Relaxed point defects in HgSe31Mg31 (P4mm)

Each is one defect in a periodic cell, named by the atoms that it adds and removes. Nearby atoms may have rearranged, and its site needn't be the most stable one. Unless it was free, the lattice is the bulk crystal's, which may come from another functional.

Mg in place of one Se atom (HgMg32Se30, charge +3, atomic moments summing to 0.3 μB), loosely relaxed in r2SCAN+rVV10:
63
Lattice="0 0 10.8961 10.9142 0 0 0 10.9142 0" pbc="T T T"
Se 2.718 2.649 0.048
Se 0.053 5.455 0.008
Se 5.48 5.46 0.004
Se 2.718 8.263 0.036
Se 5.514 0.001 0.06
Hg 0.195 10.91 0.144
Se 8.363 0.004 2.67
Se 0.075 2.651 2.673
Se 5.436 2.652 2.701
Mg 8.217 2.743 2.71
Mg 2.758 2.887 2.712
Mg 0.029 5.459 2.742
Se 2.767 5.457 2.714
Mg 5.504 5.461 2.726
Se 8.224 5.461 2.698
Mg 2.76 8.03 2.708
Mg 8.22 8.18 2.708
Se 0.086 8.273 2.674
Se 5.437 8.266 2.702
Mg 5.776 0.003 2.753
Mg 0.031 0.004 2.951
Se 0.099 0 5.442
Se 5.45 0.002 5.401
Se 2.752 2.649 5.385
Mg 5.496 2.741 5.442
Se 8.232 2.709 5.417
Se 0.05 5.456 5.429
Mg 2.774 5.455 5.449
Se 5.48 5.458 5.427
Mg 8.214 5.46 5.439
Mg 0.028 8.165 5.448
Mg 5.498 8.176 5.44
Se 8.234 8.207 5.413
Se 2.75 8.268 5.383
Mg 8.213 -0.001 5.451
Mg 0.027 2.749 5.455
Mg 2.795 0.001 5.714
Mg 10.897 0 8.035
Mg 8.205 2.741 8.146
Mg 0.025 5.455 8.142
Mg 8.207 8.176 8.143
Mg 5.501 0.004 8.156
Se 8.223 0.001 8.173
Se 0.038 2.69 8.208
Mg 2.76 2.735 8.164
Se 5.469 2.71 8.174
Se 2.748 5.455 8.167
Mg 5.494 5.457 8.153
Se 8.227 5.458 8.168
Se 0.037 8.222 8.205
Mg 2.762 8.175 8.161
Se 5.472 8.208 8.171
Se 2.715 10.912 8.288
Mg 8.097 0.004 10.841
Mg 3.009 0 10.874
Se 8.262 2.691 10.887
Mg 5.502 2.752 10.878
Mg 0.014 2.933 10.867
Mg 2.787 5.458 10.879
Mg 8.2 5.46 10.873
Mg 0.014 7.977 10.866
Mg 5.509 8.164 10.876
Se 8.264 8.229 10.888

Mg in place of one Se atom (HgMg32Se30, charge +1, atomic moments summing to 0.3 μB), relaxed in r2SCAN+rVV10:
63
Lattice="0 0 10.8961 10.9142 0 0 0 10.9142 0" pbc="T T T"
Se 2.714 2.703 0.043
Mg 2.773 5.451 0.023
Se 2.721 8.199 0.033
Se 5.451 10.912 0.033
Hg 0.127 -0.001 0.077
Mg 2.892 10.903 0.64
Se 8.331 0.004 2.648
Se 0.055 2.709 2.687
Se 5.469 2.693 2.703
Mg 8.232 2.704 2.7
Mg 2.768 2.762 2.747
Mg 0.048 5.463 2.74
Se 2.774 5.456 2.743
Mg 5.5 5.458 2.723
Se 8.219 5.459 2.697
Se 0.063 8.214 2.685
Mg 2.774 8.151 2.74
Se 5.474 8.218 2.702
Mg 8.24 8.216 2.699
Mg 5.671 10.912 2.743
Mg 0.659 0.009 2.844
Se 0.056 0 5.396
Se 5.444 0 5.409
Mg 0.012 2.737 5.433
Se 2.739 2.694 5.439
Mg 5.475 2.73 5.437
Se 8.21 2.721 5.417
Se 0.029 5.457 5.441
Se 5.477 5.457 5.436
Mg 8.204 5.459 5.424
Mg 0.015 8.178 5.424
Se 2.741 8.222 5.435
Mg 5.48 8.184 5.433
Se 8.215 8.193 5.415
Mg 8.209 10.913 5.371
Mg 2.758 5.456 5.466
Mg 2.769 0.002 5.619
Se 8.139 0 8.104
Mg 8.184 2.723 8.142
Mg 0.012 5.454 8.137
Mg 8.189 8.191 8.139
Mg 10.856 10.913 8.053
Mg 5.407 0.001 8.167
Se 0.004 2.713 8.189
Mg 2.734 2.694 8.2
Se 5.455 2.721 8.168
Se 2.734 5.454 8.184
Mg 5.465 5.455 8.156
Se 8.203 5.457 8.158
Se 0.008 8.198 8.188
Mg 2.738 8.212 8.194
Se 5.459 8.193 8.164
Se 2.683 10.91 8.272
Mg 8.1 0.003 10.811
Mg 5.463 2.736 10.878
Se 8.231 2.709 10.872
Mg 0.011 2.913 10.88
Se 0.021 5.453 10.884
Se 5.479 5.456 10.892
Mg 8.182 5.458 10.875
Mg 0.017 7.995 10.879
Mg 5.473 8.174 10.875
Se 8.235 8.208 10.87

Mg in place of one Se atom (HgMg32Se30, charge -1, atomic moments summing to 0.3 μB), loosely relaxed in r2SCAN+rVV10:
63
Lattice="0 0 10.8961 10.9142 0 0 0 10.9142 0" pbc="T T T"
Hg 9.89 0.05 0.02
Mg 8.225 5.364 0
Mg 2.772 5.473 0.014
Se 2.74 8.229 0.015
Mg 10.856 8.16 0.049
Mg 5.574 7.88 0.099
Mg 7.288 10.591 0.091
Mg 1.593 0.46 0.27
Se 2.967 0.002 2.438
Se 5.537 2.715 2.709
Mg 8.328 2.652 2.683
Se 0.112 2.792 2.662
Mg 2.804 2.752 2.712
Se 8.243 5.429 2.732
Mg 0.071 5.478 2.716
Se 2.835 5.477 2.736
Se 0.072 8.154 2.693
Mg 2.75 8.207 2.74
Mg 8.298 8.201 2.726
Mg 5.548 5.419 2.758
Se 5.513 8.114 2.799
Se 8.119 10.887 2.782
Mg 5.571 10.881 2.912
Mg 0.074 2.72 5.343
Se 2.814 2.714 5.441
Mg 5.548 2.741 5.409
Se 8.26 2.741 5.416
Mg 8.266 5.45 5.424
Mg 2.787 5.479 5.442
Mg 0.047 8.275 5.383
Mg 8.313 10.909 5.392
Se 0.14 0.031 5.493
Mg 2.746 0.022 5.481
Se 0.088 5.505 5.46
Se 5.505 5.459 5.466
Se 2.778 8.244 5.47
Mg 5.526 8.161 5.477
Se 8.252 8.167 5.46
Se 5.41 10.907 5.509
Se 8.228 0.014 8.05
Mg 0.088 0.098 8.111
Mg 5.589 0.117 8.114
Mg 8.276 2.737 8.13
Se 0.084 2.801 8.112
Se 5.538 2.782 8.102
Mg 0.065 5.528 8.137
Se 8.253 5.47 8.139
Mg 2.813 2.77 8.167
Se 2.802 5.502 8.163
Mg 5.538 5.481 8.155
Mg 2.778 8.219 8.197
Se 5.504 8.22 8.2
Mg 8.255 8.211 8.18
Se 0.065 8.28 8.224
Se 2.879 0.035 8.467
Mg 5.567 2.603 10.828
Mg 0.038 2.919 10.829
Se 0.085 5.507 10.835
Se 8.28 2.735 10.852
Se 2.848 2.799 10.875
Se 5.476 5.331 10.888
Se 8.179 7.955 10.887
Mg 4.351 10.477 10.893

Hg in place of one Mg atom (Hg2Mg30Se31, charge -2), loosely relaxed in r2SCAN+rVV10:
63
Lattice="0 0 10.8961 10.9142 0 0 0 10.9142 0" pbc="T T T"
Mg 10.897 8.098 0.036
Mg 8.094 10.901 0.033
Hg 10.769 10.768 1.483
Mg 2.683 2.686 2.696
Mg 8.203 2.677 2.713
Se 5.438 2.755 2.671
Se 10.903 2.776 2.665
Se 2.752 5.441 2.671
Mg 5.443 5.446 2.707
Se 8.139 5.44 2.684
Mg 10.902 5.399 2.72
Se 5.437 8.142 2.684
Mg 2.674 8.206 2.714
Mg 8.21 8.212 2.736
Se 2.776 10.906 2.666
Mg 5.398 10.905 2.72
Se 10.901 7.995 2.759
Se 7.995 10.904 2.757
Mg 2.605 0.002 5.4
Se 5.461 0.001 5.418
Mg 8.301 0.001 5.433
Mg 10.912 2.609 5.399
Mg 5.453 2.705 5.416
Se 2.748 2.753 5.401
Se 8.161 2.75 5.419
Mg 2.701 5.458 5.417
Se 5.454 5.458 5.422
Mg 8.208 5.459 5.426
Se 10.911 5.464 5.418
Se 2.746 8.166 5.42
Mg 5.454 8.211 5.426
Se 8.162 8.167 5.443
Mg 10.911 8.303 5.433
Se 10.91 -0.001 5.481
Se 2.951 0.011 8.081
Mg 5.516 0.013 8.125
Mg 2.694 2.699 8.104
Mg 8.24 2.711 8.124
Se 0.007 2.955 8.078
Mg 0.009 5.52 8.125
Mg 5.466 5.472 8.137
Mg 2.706 8.243 8.125
Mg 8.228 8.232 8.144
Se 8.107 0.011 8.194
Se 5.473 2.776 8.161
Se 2.772 5.477 8.161
Se 8.158 5.475 8.172
Se 0.007 8.112 8.195
Se 5.471 8.162 8.172
Hg 0.147 0.154 9.308
Mg 2.781 0.012 10.797
Mg 0.008 2.786 10.794
Se 2.7 2.703 10.85
Mg 5.456 2.717 10.86
Se 8.228 2.682 10.87
Se 10.908 5.448 10.873
Mg 2.713 5.46 10.859
Se 5.451 5.455 10.871
Mg 8.187 5.451 10.878
Se 2.678 8.232 10.87
Mg 5.447 8.193 10.878
Se 8.205 8.208 10.89
Se 5.444 10.912 10.873

Hg in place of one Mg atom (Hg2Mg30Se31, charge -4), loosely relaxed in r2SCAN+rVV10:
63
Lattice="0 0 10.8961 10.9142 0 0 0 10.9142 0" pbc="T T T"
Se 8.255 2.645 0.042
Mg 5.544 2.734 0.024
Mg 8.169 5.349 0.018
Se 5.454 5.466 0.008
Mg 2.722 5.554 0.022
Se 8.003 8.016 0.028
Mg 5.336 8.181 0.019
Se 2.633 8.267 0.04
Mg 10.678 8.148 0.101
Mg 8.136 10.688 0.101
Hg 10.884 10.892 0.126
Se 2.929 2.939 0.33
Mg 5.427 0.006 2.742
Mg 8.255 2.632 2.724
Se 10.901 2.801 2.697
Mg 5.429 5.44 2.738
Se 8.14 5.445 2.744
Mg 10.91 5.441 2.743
Se 5.431 8.152 2.745
Mg 8.182 8.193 2.746
Mg 2.62 8.266 2.724
Se 2.788 10.91 2.696
Mg 2.683 2.693 2.787
Se 5.556 2.754 2.762
Se 2.742 5.568 2.761
Se 10.845 8.073 2.761
Se 8.06 10.856 2.762
Se 2.755 2.767 5.282
Mg 2.688 0.04 5.379
Mg 0.027 2.698 5.379
Se 8.184 2.724 5.408
Se 2.712 8.198 5.41
Mg 10.892 8.246 5.42
Mg 8.236 10.903 5.421
Se 0 0.009 5.466
Se 5.472 -0.001 5.487
Mg 5.458 2.72 5.47
Mg 8.189 5.429 5.458
Mg 2.709 5.471 5.471
Se 5.452 5.463 5.479
Se 10.901 5.483 5.489
Mg 5.419 8.201 5.459
Se 8.151 8.163 5.464
Mg 0.144 0.158 8.067
Se 10.655 2.816 8.09
Se 2.803 10.67 8.092
Mg 5.476 0.021 8.162
Se 5.68 2.735 8.19
Mg 8.175 2.692 8.184
Mg 5.427 5.442 8.192
Mg 0.008 5.488 8.162
Se 8.161 5.497 8.175
Se 2.721 5.694 8.19
Mg 2.682 8.19 8.183
Se 5.483 8.177 8.175
Mg 8.167 8.179 8.198
Se 10.847 8.237 8.203
Se 8.225 10.855 8.204
Hg 2.688 2.708 8.278
Mg 2.73 0.324 10.774
Mg 0.313 2.74 10.771
Se 10.898 5.455 10.858
Se 5.444 10.909 10.857

Hg in place of one Mg atom (Hg2Mg30Se31, charge -1, atomic moments summing to 0.7 μB), relaxed in r2SCAN+rVV10:
63
Lattice="0 0 10.8961 10.9142 0 0 0 10.9142 0" pbc="T T T"
Hg 10.89 10.893 1.43
Mg 2.697 2.7 2.715
Se 5.45 2.747 2.678
Mg 8.204 2.698 2.715
Se 10.91 2.779 2.68
Mg 10.907 5.447 2.713
Se 2.743 5.454 2.678
Mg 5.45 5.454 2.71
Se 8.158 5.453 2.679
Se 10.907 8.108 2.69
Mg 2.695 8.208 2.715
Se 5.45 8.162 2.679
Mg 8.204 8.208 2.716
Se 2.776 10.913 2.679
Mg 5.444 10.91 2.713
Se 8.105 10.91 2.689
Mg 2.594 0.002 5.42
Se 5.457 0.001 5.421
Mg 8.311 -0.001 5.413
Mg 10.912 2.597 5.42
Se 2.74 2.744 5.422
Mg 5.453 2.71 5.421
Se 8.17 2.741 5.42
Mg 2.706 5.457 5.421
Se 5.454 5.458 5.422
Mg 8.202 5.457 5.421
Se 10.912 5.46 5.422
Se 2.737 8.174 5.42
Mg 5.453 8.205 5.421
Se 8.168 8.172 5.421
Mg 10.909 8.314 5.413
Se 10.909 10.912 5.474
Mg 5.464 0.006 8.133
Mg 2.703 2.707 8.124
Mg 8.215 2.709 8.125
Mg 0.002 5.468 8.133
Mg 5.458 5.462 8.134
Mg 2.705 8.218 8.125
Mg 8.211 8.214 8.126
Se 2.831 0.005 8.162
Se 8.108 0.002 8.178
Se 0.001 2.835 8.161
Se 5.459 2.753 8.166
Se 2.749 5.463 8.165
Se 8.166 5.461 8.166
Se 10.913 8.112 8.178
Se 5.458 8.17 8.166
Hg 0.018 0.022 9.301
Mg 2.852 0.002 10.859
Se 5.452 0 10.871
Se 2.687 2.691 10.868
Mg 5.454 2.73 10.868
Se 8.224 2.687 10.869
Mg 10.912 2.855 10.859
Mg 2.725 5.457 10.868
Se 5.452 5.457 10.87
Mg 8.179 5.455 10.872
Se 10.909 5.455 10.871
Mg 10.908 8.052 10.881
Se 2.683 8.227 10.869
Mg 5.452 8.184 10.872
Se 8.219 8.223 10.869
Mg 8.049 10.912 10.881

Hg in place of one Mg atom (Hg2Mg30Se31, charge -3, atomic moments summing to 0.4 μB), loosely relaxed in r2SCAN+rVV10:
63
Lattice="0 0 10.8961 10.9142 0 0 0 10.9142 0" pbc="T T T"
Mg 5.502 2.747 0.01
Se 8.252 2.664 0.049
Mg 8.166 5.397 0.019
Mg 2.734 5.515 0.009
Se 5.459 5.471 0
Se 8.087 8.1 0.022
Mg 5.384 8.178 0.019
Se 2.652 8.266 0.047
Mg 10.786 8.08 0.056
Mg 8.069 10.798 0.055
Hg 10.906 0.001 0.327
Se 2.838 2.851 0.254
Mg 5.436 0.006 2.741
Mg 2.678 2.689 2.745
Mg 8.235 2.658 2.736
Se 5.532 2.754 2.74
Se 10.883 2.803 2.699
Mg 5.433 5.444 2.742
Mg 10.908 5.448 2.741
Se 2.743 5.544 2.74
Se 8.143 5.458 2.736
Se 10.862 8.092 2.726
Mg 2.646 8.247 2.736
Se 5.444 8.156 2.737
Mg 8.192 8.205 2.741
Se 2.791 10.893 2.698
Se 8.081 10.874 2.725
Se 2.744 2.756 5.243
Mg 2.674 0.047 5.399
Mg 0.036 2.684 5.4
Se 8.198 2.722 5.422
Se 2.711 8.21 5.424
Mg 10.897 8.239 5.399
Mg 8.23 10.909 5.398
Se 10.9 10.91 5.404
Se 5.462 0.001 5.488
Mg 5.45 2.725 5.47
Mg 8.184 5.436 5.456
Mg 2.712 5.462 5.471
Se 5.45 5.463 5.476
Se 10.903 5.472 5.489
Mg 5.425 8.197 5.456
Se 8.161 8.173 5.457
Mg 0.037 0.049 7.977
Mg 5.436 0.031 8.157
Se 5.708 2.729 8.194
Mg 8.206 2.699 8.186
Se 10.705 2.724 8.181
Hg 2.748 2.761 8.197
Mg 0.019 5.448 8.157
Mg 5.422 5.435 8.18
Se 8.18 5.491 8.183
Se 2.716 5.718 8.194
Mg 2.687 8.216 8.187
Se 5.476 8.193 8.183
Mg 8.163 8.177 8.188
Se 10.842 8.234 8.219
Se 2.711 10.716 8.182
Se 8.224 10.853 8.219
Mg 2.822 0.187 10.876
Mg 0.174 2.831 10.876
Se 10.896 5.459 10.851
Se 5.449 10.909 10.851

Hg in place of one Mg atom (Hg2Mg30Se31, charge +1, atomic moments summing to 0.7 μB), loosely relaxed in r2SCAN+rVV10:
63
Lattice="0 0 10.8961 10.9142 0 0 0 10.9142 0" pbc="T T T"
Mg 2.864 0.005 0.037
Se 2.69 2.693 0.01
Mg 5.462 2.737 0.017
Se 8.233 2.685 0.003
Mg 0.003 2.864 0.039
Mg 2.732 5.467 0.018
Mg 8.176 5.455 0.013
Mg 10.904 8.066 0.029
Se 2.68 8.236 0.003
Mg 5.451 8.182 0.014
Mg 8.058 10.91 0.028
Hg 0.014 0.019 1.085
Se 2.77 0.002 2.705
Mg 5.447 0.005 2.731
Se 5.459 2.745 2.72
Mg 8.21 2.697 2.743
Se 10.912 2.771 2.703
Mg 10.912 5.447 2.731
Se 2.737 5.463 2.72
Mg 5.451 5.455 2.736
Se 8.169 5.455 2.718
Se 10.9 8.141 2.705
Mg 2.696 8.215 2.745
Se 5.448 8.171 2.72
Mg 8.198 8.205 2.737
Se 8.131 10.902 2.704
Mg 2.703 2.706 2.752
Se 0.001 0.001 5.268
Mg 2.717 0.008 5.385
Mg 0.006 2.718 5.379
Mg 5.458 2.73 5.445
Mg 2.725 5.461 5.446
Mg 8.181 5.452 5.444
Mg 5.449 8.184 5.446
Mg 10.906 8.191 5.4
Mg 8.19 10.909 5.396
Se 5.451 0 5.469
Se 2.725 2.728 5.472
Se 8.197 2.714 5.471
Se 5.454 5.458 5.458
Se 10.911 5.453 5.469
Se 2.711 8.198 5.473
Se 8.188 8.191 5.47
Hg 10.896 10.898 8.004
Mg 10.908 5.457 8.14
Mg 5.45 10.911 8.142
Se 2.753 0.015 8.224
Se 0.011 2.748 8.224
Mg 2.748 2.749 8.179
Se 5.46 2.729 8.194
Mg 8.173 2.737 8.181
Se 8.186 5.45 8.19
Se 2.72 5.461 8.195
Mg 5.454 5.459 8.158
Mg 2.734 8.178 8.182
Se 5.446 8.185 8.191
Mg 8.16 8.165 8.182
Se 10.903 8.155 8.226
Se 8.146 10.908 8.225
Se 5.456 0.002 10.855
Se 5.453 5.458 10.887
Se 10.912 5.459 10.854
Se 8.217 8.221 10.895

Hg in place of one Se atom (Hg2Mg31Se30, charge +2), relaxed in r2SCAN+rVV10:
63
Lattice="0 0 10.8961 10.9142 0 0 0 10.9142 0" pbc="T T T"
Se 2.679 8.266 0.048
Se 5.359 10.911 0.045
Se 2.677 2.648 0.052
Hg 10.752 0.02 0.784
Se 8.279 0 2.647
Se 0.051 2.74 2.669
Se 5.413 2.662 2.705
Mg 8.231 2.701 2.719
Mg 2.746 2.908 2.734
Mg 0.01 5.464 2.713
Se 2.772 5.461 2.715
Mg 5.491 5.457 2.726
Se 8.18 5.452 2.696
Mg 2.737 8.027 2.737
Se 0.053 8.164 2.668
Se 5.413 8.248 2.711
Mg 8.241 8.211 2.718
Mg 5.706 10.911 2.734
Hg 1.911 0.029 2.875
Se 2.738 2.68 5.419
Mg 5.474 2.73 5.44
Se 8.196 2.709 5.43
Mg 10.912 2.698 5.397
Se 0.025 5.451 5.448
Se 5.461 5.454 5.438
Mg 8.2 5.458 5.428
Se 2.731 8.232 5.425
Mg 5.473 8.178 5.441
Se 8.199 8.203 5.427
Mg 10.912 8.212 5.388
Se 0.078 10.912 5.351
Se 5.429 10.912 5.409
Mg 8.26 10.911 5.374
Mg 2.742 5.459 5.46
Mg 2.766 10.91 5.707
Mg 10.901 10.912 7.929
Mg 8.189 2.728 8.149
Mg 10.908 5.457 8.132
Mg 8.188 8.181 8.149
Mg 5.471 10.912 8.147
Se 0.013 2.666 8.21
Mg 2.728 2.735 8.178
Se 5.444 2.705 8.179
Se 2.727 5.452 8.186
Mg 5.47 5.452 8.152
Se 8.191 5.454 8.165
Se 0.008 8.246 8.212
Mg 2.727 8.171 8.176
Se 5.446 8.202 8.178
Se 8.215 10.911 8.196
Se 2.679 10.91 8.259
Mg 2.789 0 10.827
Se 0.004 5.459 10.846
Mg 5.448 2.74 10.889
Se 8.209 2.681 10.88
Mg 10.901 2.902 10.873
Mg 2.729 5.458 10.892
Se 5.439 5.453 10.89
Mg 8.164 5.457 10.88
Mg 10.897 8.026 10.882
Mg 5.448 8.166 10.891
Se 8.202 8.229 10.885
Mg 7.919 10.91 10.854

Hg in place of one Se atom (Hg2Mg31Se30, charge +4), loosely relaxed in r2SCAN+rVV10:
63
Lattice="0 0 10.8961 10.9142 0 0 0 10.9142 0" pbc="T T T"
Mg 2.754 2.766 2.457
Se 10.912 8.181 2.648
Hg 10.898 10.913 2.599
Se 8.161 0.012 2.651
Se 2.721 0.07 2.687
Se 0.06 2.731 2.684
Se 5.407 2.727 2.718
Mg 8.162 2.756 2.676
Se 2.708 5.417 2.716
Se 8.185 5.449 2.681
Mg 5.456 5.472 2.683
Mg 10.892 5.457 2.678
Mg 2.741 8.172 2.677
Se 5.435 8.197 2.682
Mg 8.151 8.166 2.687
Mg 5.44 10.907 2.678
Se 0.067 0.076 5.376
Se 5.392 0.061 5.404
Hg 2.731 2.723 5.404
Mg 5.684 2.745 5.411
Se 8.187 2.715 5.403
Mg 10.688 2.737 5.412
Se 0.049 5.404 5.401
Se 5.399 5.409 5.402
Mg 8.173 5.484 5.409
Mg 2.732 5.686 5.411
Se 2.703 8.191 5.404
Mg 5.471 8.181 5.409
Se 8.192 8.205 5.405
Mg 10.886 8.203 5.415
Mg 2.725 10.688 5.413
Mg 8.192 10.897 5.414
Mg 10.903 0.003 7.909
Se 2.673 0.048 8.139
Se 0.037 2.687 8.138
Se 5.402 2.724 8.099
Mg 8.18 2.741 8.147
Se 2.708 5.413 8.1
Se 8.188 5.449 8.135
Mg 5.458 5.474 8.125
Mg 10.895 5.477 8.114
Mg 2.725 8.189 8.147
Se 5.435 8.203 8.135
Mg 8.173 8.188 8.135
Mg 5.464 10.911 8.114
Se 8.242 0.021 8.176
Se 0.006 8.254 8.176
Mg 2.731 2.744 8.354
Se 5.453 0.025 10.838
Mg 10.887 2.94 10.843
Se 0.011 5.464 10.84
Mg 10.89 7.997 10.846
Mg 2.929 10.898 10.845
Mg 7.986 10.903 10.847
Se 2.628 2.639 10.856
Mg 5.479 2.749 10.854
Se 8.256 2.661 10.868
Se 5.431 5.444 10.854
Mg 2.735 5.49 10.855
Mg 8.16 5.472 10.855
Mg 5.46 8.175 10.855
Se 2.648 8.268 10.868
Se 8.242 8.254 10.863

Hg in place of one Se atom (Hg2Mg31Se30, charge -2, atomic moments summing to 0.7 μB), loosely relaxed in r2SCAN+rVV10:
63
Lattice="0 0 10.8961 10.9142 0 0 0 10.9142 0" pbc="T T T"
Se 5.474 0.024 0.012
Mg 8.181 5.436 0.009
Se 8.108 8.124 0
Mg 5.426 8.194 0.033
Mg 8.318 10.855 0.007
Mg 10.842 8.117 0.114
Hg 0.194 10.878 0.377
Hg 2.344 10.876 2.52
Mg 2.769 2.757 2.648
Se 0.03 2.727 2.691
Mg 8.247 2.656 2.697
Se 5.492 2.772 2.72
Se 2.764 5.445 2.724
Se 8.145 5.431 2.724
Mg 10.895 5.389 2.741
Mg 5.466 5.476 2.73
Mg 8.215 8.228 2.729
Se 8.092 10.901 2.715
Mg 5.42 0.047 2.786
Se 10.853 7.987 2.786
Mg 2.613 8.117 2.793
Se 5.402 8.208 2.752
Mg 2.725 10.856 5.307
Mg 0.026 2.654 5.379
Se 2.756 2.734 5.437
Mg 5.473 2.722 5.431
Se 8.194 2.725 5.439
Mg 2.723 5.438 5.447
Mg 8.208 5.446 5.427
Mg 10.91 8.229 5.418
Mg 8.262 10.9 5.377
Se 5.464 0.001 5.487
Se 0.002 5.431 5.483
Se 5.471 5.458 5.46
Se 2.728 8.124 5.523
Mg 5.446 8.195 5.461
Se 8.167 8.169 5.466
Se 0.012 10.899 5.537
Se 0.003 2.777 8.134
Mg 2.728 2.766 8.125
Se 2.736 5.481 8.149
Se 2.719 0.024 8.153
Mg 5.452 0.017 8.178
Se 8.144 0 8.171
Mg 10.858 0.051 8.211
Se 5.473 2.747 8.155
Mg 8.204 2.72 8.155
Mg 5.452 5.476 8.175
Se 8.173 5.458 8.162
Mg 10.912 5.479 8.156
Mg 2.7 8.199 8.201
Se 5.448 8.199 8.186
Mg 8.179 8.198 8.184
Se 10.893 8.207 8.227
Mg 2.872 0.204 10.745
Mg 0.074 2.753 10.848
Se 2.825 2.901 10.8
Se 8.195 2.733 10.869
Mg 5.501 2.767 10.894
Se 10.913 5.444 10.857
Mg 2.759 5.526 10.867
Se 5.48 5.479 10.889
Se 2.744 8.167 10.884

Hg in place of one Se atom (Hg2Mg31Se30, charge -4), loosely relaxed in r2SCAN+rVV10:
63
Lattice="0 0 10.8961 10.9142 0 0 0 10.9142 0" pbc="T T T"
Mg 8.195 5.417 0.017
Se 8.048 8.08 0.005
Mg 5.397 8.221 0.039
Mg 8.406 10.786 0.043
Mg 10.786 8.164 0.241
Hg 0.224 10.821 0.386
Hg 2.352 10.818 2.5
Mg 2.857 2.627 2.555
Mg 5.245 0.135 2.735
Mg 8.271 2.636 2.678
Se 0.034 2.68 2.689
Se 5.569 2.857 2.703
Se 2.75 5.435 2.723
Se 8.132 5.417 2.729
Mg 5.448 5.51 2.712
Mg 8.163 8.231 2.736
Se 7.994 10.897 2.737
Mg 10.887 5.315 2.751
Mg 2.473 8.167 2.844
Se 5.387 8.2 2.757
Se 10.763 7.869 2.872
Mg 2.685 10.788 5.231
Mg 0.047 2.628 5.361
Se 2.775 2.726 5.408
Mg 5.483 2.722 5.402
Se 8.198 2.726 5.436
Mg 2.711 5.418 5.435
Mg 8.215 5.444 5.42
Mg 8.249 10.894 5.387
Se 5.459 0.011 5.476
Se 10.91 5.416 5.498
Se 5.473 5.465 5.457
Mg 5.425 8.215 5.452
Se 8.145 8.164 5.487
Mg 10.9 8.23 5.467
Se 2.722 8.079 5.58
Se 10.898 10.894 5.64
Se 2.788 0.042 8.124
Mg 8.234 2.718 8.145
Mg 2.748 2.77 8.078
Se 5.504 2.775 8.127
Se 0.022 2.859 8.06
Se 2.748 5.49 8.135
Mg 5.475 0.032 8.155
Se 8.153 0.007 8.174
Mg 0.012 5.507 8.177
Mg 5.452 5.494 8.172
Se 8.174 5.463 8.159
Mg 2.688 8.224 8.229
Se 5.457 8.198 8.172
Mg 8.182 8.215 8.201
Se 10.881 8.195 8.243
Mg 10.906 0.134 8.39
Se 2.89 2.993 10.731
Se 5.505 0.041 10.84
Mg 2.856 0.368 10.77
Mg 0.168 2.621 10.767
Se 8.225 2.724 10.85
Mg 5.548 2.771 10.876
Se 0 5.432 10.872
Se 5.495 5.489 10.874
Mg 2.757 5.569 10.868
Se 2.749 8.167 10.877

Hg in place of one Se atom (Hg2Mg31Se30, charge +1, atomic moments summing to 0.4 μB), relaxed in r2SCAN+rVV10:
63
Lattice="0 0 10.8961 10.9142 0 0 0 10.9142 0" pbc="T T T"
Se 2.692 2.691 0.037
Mg 5.442 2.739 0.003
Se 5.436 5.453 0.002
Se 2.696 8.221 0.03
Mg 5.447 8.168 0.001
Se 5.399 10.912 0.047
Hg 10.865 0.005 0.657
Se 8.252 0.001 2.684
Se 5.409 2.672 2.722
Mg 8.237 2.687 2.723
Se 0.052 2.753 2.668
Mg 2.737 2.892 2.75
Mg 0.009 5.463 2.715
Se 2.773 5.459 2.72
Mg 5.489 5.457 2.732
Se 8.176 5.456 2.708
Mg 2.741 8.033 2.75
Se 0.06 8.162 2.662
Se 5.415 8.239 2.722
Mg 8.249 8.228 2.72
Hg 2.039 0.008 2.757
Mg 5.676 10.913 2.759
Se 0.034 0 5.381
Mg 8.246 -0.001 5.383
Se 2.728 2.724 5.448
Se 8.189 2.726 5.439
Mg 10.909 2.685 5.39
Se 5.458 5.456 5.445
Mg 8.195 5.459 5.433
Se 2.729 8.191 5.449
Mg 5.466 8.183 5.448
Se 8.194 8.189 5.434
Mg 10.912 8.229 5.38
Se 5.437 10.912 5.438
Mg 5.463 2.728 5.45
Se 0.012 5.455 5.452
Mg 2.732 5.459 5.471
Mg 2.741 10.912 5.563
Mg 10.876 10.912 7.961
Mg 10.903 5.457 8.133
Mg 2.719 2.735 8.183
Se 5.44 2.712 8.183
Mg 8.179 2.725 8.161
Se 10.911 2.675 8.215
Se 2.721 5.453 8.19
Mg 5.46 5.453 8.161
Se 8.184 5.455 8.167
Mg 2.721 8.173 8.177
Se 5.443 8.196 8.18
Mg 8.181 8.185 8.157
Se 10.911 8.236 8.21
Se 2.679 10.912 8.218
Mg 5.46 10.912 8.16
Se 8.186 10.911 8.185
Se 0.001 5.457 10.847
Mg 2.796 10.913 10.816
Se 8.182 2.723 10.892
Mg 10.886 2.889 10.882
Mg 2.731 5.457 10.892
Mg 8.155 5.457 10.888
Mg 10.884 8.032 10.878
Se 8.178 8.188 10.89
Mg 8.056 10.911 10.876
